Relaxed point defects in Mg2SiCu3 (P63/mmc)

Each is one defect in a periodic cell, named by the atoms that it adds and removes. Nearby atoms may have rearranged, and its site needn't be the most stable one. Unless it was free, the lattice is the bulk crystal's, which may come from another functional.

One Mg vacancy (Cu24Mg15Si8), relaxed in r2SCAN:
47
Lattice="-2.4885 4.3102 -7.8206 -2.4885 4.3102 7.8206 9.954 0 0" pbc="T T T"
Si -2.485 4.313 -7.811
Cu -1.219 5.011 -5.854
Cu 1.232 5.037 -5.87
Cu 3.746 5.036 -5.88
Cu 6.198 5.008 -5.86
Mg 0.001 2.874 -4.377
Mg 4.975 2.873 -4.376
Si -2.499 4.33 -3.916
Si 2.499 4.316 -3.915
Mg -0.017 5.759 -3.421
Mg 4.994 5.757 -3.449
Cu 0.003 1.452 -1.979
Cu -1.23 3.587 -1.979
Cu 1.229 3.583 -1.975
Cu 6.208 3.587 -1.952
Cu -2.49 5.766 -1.96
Cu 4.972 1.453 -1.947
Cu 3.742 3.584 -1.95
Cu 2.486 5.759 -1.95
Mg 4.979 5.748 -0.465
Mg 2.345 1.521 -0.419
Mg 7.616 1.524 -0.418
Mg 0.001 5.581 -0.419
Si -2.485 4.312 0.009
Si 2.487 4.309 0.015
Mg 4.978 2.857 0.461
Mg -2.476 7.191 0.455
Mg 2.475 7.193 0.461
Cu 2.518 2.863 1.97
Cu 7.436 2.863 1.96
Cu 3.755 5.042 1.969
Cu 6.203 5.043 1.966
Cu -1.247 5.059 1.967
Cu 1.25 5.06 1.97
Cu 0.001 7.169 1.95
Cu 4.98 7.16 1.966
Mg 0 2.874 3.223
Mg 4.975 2.872 3.444
Si -2.477 4.291 3.904
Si 2.479 4.305 3.915
Mg 0.002 5.726 4.399
Mg 4.978 5.748 4.41
Cu -1.228 3.581 5.86
Cu 1.225 3.581 5.865
Cu 3.744 3.579 5.874
Cu 6.21 3.582 5.869
Si 2.482 4.307 7.812

One Cu vacancy (Cu23Mg16Si8), relaxed in r2SCAN:
47
Lattice="-2.4885 4.3102 -7.8206 -2.4885 4.3102 7.8206 9.954 0 0" pbc="T T T"
Cu -1.209 5.03 -5.865
Cu 1.211 5.03 -5.865
Cu 3.739 5.044 -5.865
Cu 6.221 5.045 -5.865
Mg 0.003 2.879 -4.388
Mg 4.974 2.874 -4.386
Si -2.472 4.319 -3.92
Si 2.47 4.325 -3.913
Mg 0.001 5.754 -3.461
Mg 4.975 5.75 -3.431
Cu -0.007 1.45 -1.958
Cu 4.978 1.453 -1.971
Cu -1.232 3.585 -1.961
Cu 6.207 3.587 -1.962
Cu -2.495 5.76 -1.952
Cu 1.232 3.581 -1.945
Cu 3.74 3.582 -1.947
Cu 2.489 5.763 -1.939
Mg 7.464 1.44 -0.48
Mg 0.005 5.742 -0.473
Mg 4.972 5.742 -0.463
Mg 2.49 1.444 -0.449
Si 0.016 0.009 0.01
Si 4.959 0.015 0.002
Si -2.486 4.307 -0.004
Si 2.488 4.313 0.015
Mg -0.001 2.88 0.471
Mg 4.977 2.874 0.471
Mg -2.485 7.189 0.478
Mg 2.486 7.185 0.475
Cu 7.467 2.86 1.955
Cu -1.218 5.031 1.955
Cu 1.254 4.991 1.955
Cu 3.727 4.98 1.955
Cu 6.201 5.03 1.955
Cu 0.025 7.158 1.955
Cu 4.959 7.153 1.955
Mg -0.001 2.88 3.439
Mg 4.977 2.874 3.44
Si -2.486 4.307 3.915
Si 2.488 4.313 3.895
Mg 0.005 5.742 4.384
Mg 4.972 5.742 4.373
Cu -1.232 3.585 5.872
Cu 1.232 3.581 5.855
Cu 3.74 3.582 5.857
Cu 6.207 3.587 5.872

One Si vacancy (Cu24Mg16Si7), relaxed in r2SCAN:
47
Lattice="-2.4885 4.3102 -7.8206 -2.4885 4.3102 7.8206 9.954 0 0" pbc="T T T"
Cu -1.238 5.032 -5.85
Cu 1.223 5.03 -5.869
Cu 3.754 5.029 -5.876
Cu 6.214 5.031 -5.848
Mg -0.001 2.883 -4.4
Mg 4.979 2.875 -4.392
Si -2.486 4.311 -3.916
Si 2.487 4.313 -3.91
Mg 0.005 5.75 -3.422
Mg 4.969 5.752 -3.421
Cu 0.001 1.445 -1.973
Cu 4.975 1.45 -1.952
Cu -1.23 3.573 -1.957
Cu 3.743 3.583 -1.952
Cu 6.208 3.584 -1.961
Cu -2.497 5.768 -1.957
Cu 2.498 5.766 -1.952
Cu 1.234 3.573 -1.945
Mg 2.459 1.42 -0.473
Mg 7.497 1.417 -0.472
Mg 0.001 5.748 -0.461
Mg 4.976 5.784 -0.472
Si 4.977 0 0
Si -2.489 4.31 0
Si 2.489 4.31 0
Mg 0.001 2.836 0.472
Mg 4.976 2.873 0.461
Mg -2.52 7.204 0.472
Mg 2.518 7.201 0.473
Cu 3.744 5.047 1.945
Cu 2.479 2.854 1.952
Cu 7.474 2.852 1.957
Cu -1.231 5.036 1.961
Cu 1.234 5.037 1.952
Cu 6.207 5.047 1.957
Cu 0.002 7.171 1.952
Cu 4.976 7.176 1.973
Mg 0.008 2.868 3.421
Mg 4.972 2.87 3.422
Si 2.49 4.307 3.91
Si 7.463 4.309 3.916
Mg -0.002 5.746 4.392
Mg 4.978 5.737 4.4
Cu -1.237 3.589 5.848
Cu 1.223 3.592 5.876
Cu 3.754 3.59 5.869
Cu 6.215 3.588 5.85
